Relaxed structures: P42/n Zr3Ge(100) on Pm-3m NbIr3(100)

1 cell of Zr3Ge(100) on 4 of NbIr3(100), with [001] along [011]; the film is strained by +0.7% and −0.7% in the plane and +0.1% along its normal. The learned potential PET-MAD placed the film on the substrate, for up to three pairs of terminations. DFT then relaxed up to 6 Å on each side of the interface, with the rest of the substrate held and the rest of the film rigid, and the same atoms of each slab alone.

The interface (12 Ge, 36 Ir, 12 Nb and 36 Zr atoms), relaxed in r2SCAN+rVV10:
96
Lattice="3.8878 3.8878 0 -7.7755 7.7755 0 0 0 40.32" pbc="T T F"
Nb -3.882 3.886 6.688
Nb 0.006 3.886 6.688
Ir -1.941 5.827 6.706
Ir 1.947 5.827 6.706
Nb -7.77 7.774 6.688
Nb -3.882 7.774 6.688
Ir -5.828 9.715 6.706
Ir -1.941 9.715 6.706
Ir 0.002 1.939 8.574
Ir -1.941 3.886 8.574
Ir 1.946 3.886 8.574
Ir -3.886 5.826 8.574
Ir 0.002 5.826 8.574
Ir -5.829 7.774 8.574
Ir -1.942 7.774 8.574
Ir -3.886 9.714 8.574
Ir 1.944 1.942 10.536
Ir -1.944 5.83 10.536
Ir 1.944 5.83 10.536
Ir -1.944 9.718 10.536
Nb -3.885 3.887 10.585
Nb 0.002 3.888 10.585
Nb -7.773 7.775 10.585
Nb -3.886 7.775 10.585
Ir 0.001 1.932 12.48
Ir -1.942 3.889 12.471
Ir 1.943 3.879 12.491
Ir -3.883 5.839 12.472
Ir 0.007 5.839 12.473
Ir -5.837 7.776 12.473
Ir -1.936 7.78 12.476
Ir -3.893 9.716 12.476
Ir -1.949 1.963 14.425
Ir -1.929 5.83 14.426
Nb -3.909 7.809 14.396
Ir -1.959 9.731 14.44
Nb -3.82 3.889 14.492
Nb 0.013 3.862 14.494
Nb 3.873 3.882 14.517
Ir -5.85 9.687 14.459
Ir -3.891 5.922 16.266
Ir 0.058 5.856 16.307
Ir -1.957 7.811 16.28
Ir -0.035 1.882 16.392
Ir -1.875 3.888 16.429
Ir 1.945 3.868 16.369
Ir -5.824 7.743 16.391
Ir -3.893 9.669 16.397
Ge -1.728 5.913 18.003
Zr -3.96 4.249 18.165
Zr -3.797 7.809 18.449
Zr 1.418 2.203 18.468
Zr 1.702 5.454 18.497
Zr -3.488 11.057 18.614
Zr -1.28 3.996 19.878
Ge -5.453 5.659 19.887
Ge -0.252 1.445 20.66
Zr -0.783 6.903 20.737
Zr -5.433 8.082 21.107
Zr 1.549 3.508 21.349
Zr -3.38 5.516 21.836
Zr -2.808 9.22 22.244
Ge -0.677 4.902 22.565
Zr -2.111 2.53 22.682
Zr 0.083 0.427 23.312
Ge -5.265 9.587 23.479
Zr -1.166 7.466 23.935
Zr -4.575 6.979 24.206
Zr 0.962 3.865 24.579
Zr -2.159 4.776 25.023
Ge -1.06 2.064 25.295
Zr -3.3 9.794 25.419
Zr -6.252 8.968 26.18
Ge -4.601 5.035 26.296
Zr 0.384 6.215 26.575
Zr -2.738 7.123 27.016
Zr 2.801 4.007 27.388
Zr -0.608 3.522 27.656
Ge -4.288 9.177 28.117
Zr -5.747 6.671 28.278
Zr -3.565 4.523 28.856
Ge -1.062 5.984 28.997
Zr 1.027 1.89 29.582
Zr 1.514 5.242 29.8
Zr -3.121 7.523 30.123
Zr -4.068 10.578 30.637
Ge -5.213 5.674 30.809
Zr -1.29 4.025 30.95
Zr -0.46 7.005 31.716
Ge -0.43 1.395 31.986
Zr -5.571 8.1 32.1
Zr 1.359 3.447 32.527
Zr -3.169 5.783 32.792
Zr -2.824 8.943 32.964
Zr -2.058 2.769 33.673
Ge -0.577 5.053 33.689

The strained slab of P42/n Zr3Ge(100) alone (12 Ge and 36 Zr atoms), relaxed in r2SCAN+rVV10:
48
Lattice="3.8878 3.8878 0 -7.7755 7.7755 0 0 0 28.8" pbc="T T F"
Zr -3.561 4.388 6.502
Ge -1.152 5.961 6.463
Zr 1.054 2.148 7.247
Zr 1.449 5.228 7.387
Zr -3.111 7.544 7.675
Zr -3.954 10.689 8.088
Ge -5.196 5.737 8.203
Zr -1.288 4.043 8.491
Zr -0.427 6.992 9.22
Ge -0.421 1.448 9.398
Zr -5.451 8.209 9.552
Zr 1.403 3.479 10.058
Zr -3.246 5.794 10.403
Zr -2.797 9.128 10.618
Ge -0.653 5.039 11.179
Zr -2.061 2.621 11.344
Zr 0.12 0.452 11.916
Ge -5.228 9.613 12.083
Zr -1.129 7.492 12.539
Zr -4.538 7.004 12.809
Zr 0.998 3.891 13.182
Zr -2.122 4.801 13.627
Ge -1.024 2.09 13.899
Zr -3.264 9.819 14.022
Zr -6.216 8.993 14.784
Ge -4.565 5.06 14.9
Zr 0.42 6.24 15.178
Zr -2.702 7.148 15.62
Zr 2.837 4.032 15.991
Zr -0.571 3.547 16.26
Ge -4.251 9.202 16.72
Zr -5.711 6.696 16.881
Zr -3.528 4.549 17.459
Ge -1.026 6.009 17.6
Zr 1.064 1.915 18.185
Zr 1.551 5.267 18.404
Zr -3.084 7.548 18.726
Zr -4.031 10.604 19.24
Ge -5.177 5.699 19.413
Zr -1.253 4.05 19.553
Zr -0.424 7.031 20.319
Ge -0.393 1.421 20.589
Zr -5.534 8.125 20.703
Zr 1.395 3.472 21.13
Zr -3.133 5.809 21.396
Zr -2.787 8.968 21.567
Zr -2.022 2.794 22.276
Ge -0.54 5.079 22.293

The interface (12 Ge, 36 Ir, 12 Nb and 36 Zr atoms), relaxed in r2SCAN+rVV10:
96
Lattice="3.8878 3.8878 0 -7.7755 7.7755 0 0 0 40.32" pbc="T T F"
Nb -3.882 3.886 6.742
Nb 0.006 3.886 6.742
Nb -7.77 7.774 6.742
Nb -3.882 7.774 6.742
Ir -1.941 5.827 6.76
Ir 1.947 5.827 6.76
Ir -5.828 9.715 6.76
Ir -1.941 9.715 6.76
Ir 0.002 1.939 8.628
Ir -1.941 3.886 8.628
Ir 1.946 3.886 8.628
Ir -3.886 5.826 8.628
Ir 0.002 5.826 8.628
Ir -5.829 7.774 8.628
Ir -1.942 7.774 8.628
Ir -3.886 9.714 8.628
Ir 1.944 1.942 10.59
Nb -3.885 3.887 10.639
Nb 0.002 3.888 10.639
Ir -1.944 5.83 10.59
Ir 1.944 5.83 10.59
Nb -7.773 7.775 10.639
Nb -3.886 7.775 10.639
Ir -1.944 9.718 10.59
Ir -0.013 1.949 12.522
Ir -1.943 3.892 12.538
Ir 1.929 3.895 12.518
Ir -3.875 5.822 12.532
Ir 0 5.834 12.529
Ir -5.831 7.768 12.536
Ir -1.923 7.769 12.524
Ir -3.893 9.715 12.531
Ir 1.901 1.97 14.447
Nb 0.025 3.888 14.5
Nb 3.833 3.906 14.544
Ir -1.905 5.85 14.533
Ir 1.915 5.837 14.495
Nb -3.839 7.768 14.49
Ir -1.918 9.665 14.484
Nb 0.008 7.756 14.601
Ir -5.816 7.787 16.261
Ir -3.915 9.678 16.301
Ir -1.853 3.888 16.372
Ir 1.886 3.915 16.442
Ir -3.878 5.865 16.379
Ir -0.102 1.942 16.474
Ir 0.035 5.818 16.496
Ir -1.92 7.764 16.547
Zr -6.22 6.247 18.224
Zr -5.893 9.656 18.193
Zr -3.41 4.145 18.368
Ge -1.427 6.133 18.702
Zr -3.74 7.527 18.683
Zr 2.678 4.848 18.865
Zr -0.272 3.758 19.257
Ge -4.136 9.945 20.258
Zr -1.533 8.504 20.588
Zr -6.215 8.05 20.837
Zr 0.681 6.275 21.064
Zr -2.782 5.847 21.24
Ge -0.547 1.929 21.656
Zr 1.871 3.408 21.905
Zr -3.668 8.904 22.707
Ge -5.115 6.429 22.774
Zr -1.015 4.336 23.165
Zr -0.536 7.736 23.435
Zr -6.663 8.51 23.808
Zr 1.88 5.533 24.253
Ge -4.797 10.597 24.525
Zr -3.149 6.663 24.648
Zr -2.214 9.725 25.41
Ge -0.563 5.792 25.526
Zr 0.535 3.084 25.804
Zr -2.587 3.992 26.246
Zr -4.824 8.652 26.617
Zr 3.431 4.279 26.886
Ge -4.137 6.046 27.346
Zr -1.708 7.428 27.507
Zr 0.461 5.285 28.088
Ge -0.944 2.858 28.254
Zr -2.725 10.404 28.717
Zr 1.646 2.126 28.992
Zr -2.983 4.401 29.371
Zr -3.924 7.479 29.86
Ge -1.171 6.409 30.04
Zr 2.711 4.775 30.183
Zr -0.298 3.822 30.965
Ge -4.216 9.94 31.085
Zr -1.502 8.829 31.306
Zr -6.345 8.112 31.904
Zr 0.836 6.505 32.016
Zr -2.593 5.908 32.304
Ge -0.545 1.916 32.941
Zr 1.999 3.395 32.986
Zr -3.519 8.945 33.495
Ge -4.911 6.529 33.615

The strained slab of P42/n Zr3Ge(100) alone (12 Ge and 36 Zr atoms), relaxed in r2SCAN+rVV10:
48
Lattice="3.8878 3.8878 0 -7.7755 7.7755 0 0 0 28.8" pbc="T T F"
Zr -6.694 6.834 6.537
Zr 1.547 2.042 6.774
Zr -2.954 4.251 7.106
Zr -3.871 7.463 7.391
Ge -1.23 6.373 7.523
Zr 2.659 4.841 7.741
Zr -0.335 3.857 8.497
Ge -4.218 9.945 8.7
Zr -1.492 8.877 8.808
Zr -6.28 8.081 9.363
Zr 0.724 6.513 9.745
Zr -2.746 5.931 9.934
Ge -0.559 1.87 10.453
Zr 1.917 3.348 10.613
Zr -3.682 8.914 11.227
Ge -5.16 6.436 11.365
Zr -1.052 4.32 11.827
Zr -0.573 7.72 12.098
Zr -6.7 8.495 12.471
Zr 1.843 5.518 12.915
Ge -4.834 10.581 13.187
Zr -3.186 6.648 13.31
Zr -2.251 9.709 14.072
Ge -0.6 5.776 14.188
Zr 0.498 3.069 14.466
Zr -2.624 3.977 14.908
Zr -4.861 8.636 15.279
Zr 3.394 4.263 15.548
Ge -4.174 6.031 16.008
Zr -1.745 7.412 16.169
Zr 0.424 5.269 16.751
Ge -0.981 2.843 16.916
Zr -2.762 10.388 17.379
Zr 1.609 2.111 17.654
Zr -3.02 4.385 18.033
Zr -3.961 7.464 18.522
Ge -1.208 6.394 18.702
Zr 2.674 4.759 18.846
Zr -0.335 3.806 19.627
Ge -4.253 9.925 19.747
Zr -1.539 8.814 19.968
Zr -6.382 8.097 20.567
Zr 0.799 6.49 20.679
Zr -2.63 5.893 20.966
Ge -0.582 1.9 21.603
Zr 1.962 3.38 21.648
Zr -3.556 8.929 22.157
Ge -4.948 6.513 22.277

The interface (12 Ge, 36 Ir, 12 Nb and 36 Zr atoms), relaxed in r2SCAN+rVV10:
96
Lattice="3.8878 3.8878 0 -7.7755 7.7755 0 0 0 40.32" pbc="T T F"
Nb -3.882 3.886 6.775
Nb 0.006 3.886 6.775
Ir -1.941 5.827 6.794
Ir 1.947 5.827 6.794
Nb -7.77 7.774 6.775
Nb -3.882 7.774 6.775
Ir -5.828 9.715 6.794
Ir -1.941 9.715 6.794
Ir 0.002 1.939 8.662
Ir -1.941 3.886 8.662
Ir 1.946 3.886 8.662
Ir -3.886 5.826 8.662
Ir 0.002 5.826 8.662
Ir -5.829 7.774 8.662
Ir -1.942 7.774 8.662
Ir -3.886 9.714 8.662
Ir 1.944 1.942 10.624
Ir -1.944 5.83 10.624
Ir 1.944 5.83 10.624
Ir -1.944 9.718 10.624
Nb -3.885 3.887 10.673
Nb 0.002 3.888 10.673
Nb -7.773 7.775 10.673
Nb -3.886 7.775 10.673
Ir -3.888 5.829 12.545
Ir -1.939 7.777 12.54
Ir 0.005 1.945 12.565
Ir -1.936 3.886 12.56
Ir 1.945 3.882 12.57
Ir 0.005 5.83 12.555
Ir -5.832 7.775 12.563
Ir -3.89 9.725 12.56
Ir -1.948 1.949 14.522
Ir -5.805 5.815 14.496
Ir -1.925 5.852 14.5
Nb -0.037 7.792 14.528
Nb 0.003 3.854 14.624
Nb -3.88 7.759 14.6
Ir -5.825 9.71 14.554
Nb -3.884 11.645 14.563
Ir -1.985 3.957 16.41
Ir -3.868 5.814 16.371
Ir -0.051 5.852 16.373
Ir -5.82 7.733 16.424
Ir -3.876 9.706 16.387
Ir 0.025 1.91 16.467
Ir 1.964 3.875 16.505
Ir -1.945 7.783 16.46
Ge -2.074 2.089 17.96
Zr -0.034 3.92 18.298
Zr -5.619 9.421 18.43
Ge -3.042 10.747 18.56
Zr -1.066 6.844 18.813
Zr -4.297 6.16 18.927
Zr 2.832 4.452 19.859
Zr -2.142 3.662 20.288
Zr -3.253 8.791 20.477
Ge 0.667 2.669 20.585
Zr -6.178 7.827 21.196
Ge -2.408 6.234 21.274
Zr 0.314 5.168 21.672
Zr -0.591 8.261 22.029
Zr 2.566 2.664 22.578
Zr -0.853 2.264 22.825
Ge -2.599 9.819 23.194
Zr -4.002 7.39 23.356
Zr -1.835 5.241 23.936
Ge 0.593 6.626 24.103
Zr -6.971 8.393 24.559
Zr 1.283 4.017 24.829
Zr -0.956 8.679 25.203
Zr -4.077 9.59 25.647
Ge -2.978 6.878 25.919
Zr -1.331 2.945 26.042
Zr -0.395 6.006 26.804
Ge 1.256 2.073 26.92
Zr -5.422 7.141 27.198
Zr 3.119 4.162 27.64
Zr -3.005 4.933 28.011
Zr -2.526 8.336 28.28
Ge -2.313 2.336 28.738
Zr 0.091 3.732 28.895
Zr -5.493 9.326 29.497
Ge -6.885 6.896 29.641
Zr -0.841 6.752 30.185
Zr -4.3 6.14 30.359
Zr 2.718 4.573 30.718
Zr -2.084 3.735 31.325
Ge 0.643 2.7 31.432
Zr -3.225 8.792 31.606
Zr -6.257 7.848 32.346
Ge -2.35 6.284 32.564
Zr 0.293 5.192 32.704
Zr -4.507 4.515 33.019
Zr 2.647 2.906 33.37
Zr -0.771 1.906 33.59

The strained slab of P42/n Zr3Ge(100) alone (12 Ge and 36 Zr atoms), relaxed in r2SCAN+rVV10:
48
Lattice="3.8878 3.8878 0 -7.7755 7.7755 0 0 0 28.8" pbc="T T F"
Ge 1.399 6.097 6.528
Zr -0.064 3.757 6.671
Zr -5.519 9.243 7.156
Ge -2.998 10.727 7.168
Zr -0.949 6.747 7.811
Zr -4.363 6.108 8.092
Zr 2.824 4.533 8.235
Zr -2.027 3.767 8.888
Ge 0.688 2.707 9.045
Zr -3.238 8.803 9.165
Zr -6.25 7.859 9.931
Ge -2.342 6.228 10.09
Zr 0.391 5.146 10.303
Zr -0.529 8.246 10.76
Zr 2.581 2.714 11.14
Zr -0.805 2.272 11.425
Ge -2.584 9.789 11.881
Zr -3.987 7.36 12.043
Zr -1.819 5.211 12.623
Ge 0.608 6.596 12.79
Zr -6.956 8.363 13.246
Zr 1.298 3.987 13.516
Zr -0.941 8.649 13.889
Zr -4.062 9.56 14.334
Ge -2.963 6.848 14.606
Zr -1.316 2.915 14.729
Zr -0.38 5.976 15.491
Ge 1.271 2.043 15.607
Zr -5.407 7.111 15.885
Zr 3.134 4.132 16.327
Zr -2.99 4.903 16.698
Zr -2.511 8.306 16.967
Ge -2.298 2.306 17.425
Zr 0.106 3.702 17.582
Zr -5.478 9.296 18.183
Ge -2.982 10.754 18.328
Zr -0.826 6.722 18.872
Zr -4.285 6.11 19.046
Zr 2.733 4.543 19.405
Zr -2.069 3.705 20.011
Ge 0.659 2.67 20.119
Zr -3.21 8.762 20.293
Zr -6.242 7.818 21.033
Ge -2.335 6.254 21.251
Zr 0.308 5.162 21.39
Zr -0.604 8.373 21.705
Zr 2.663 2.876 22.056
Zr -0.756 1.876 22.276
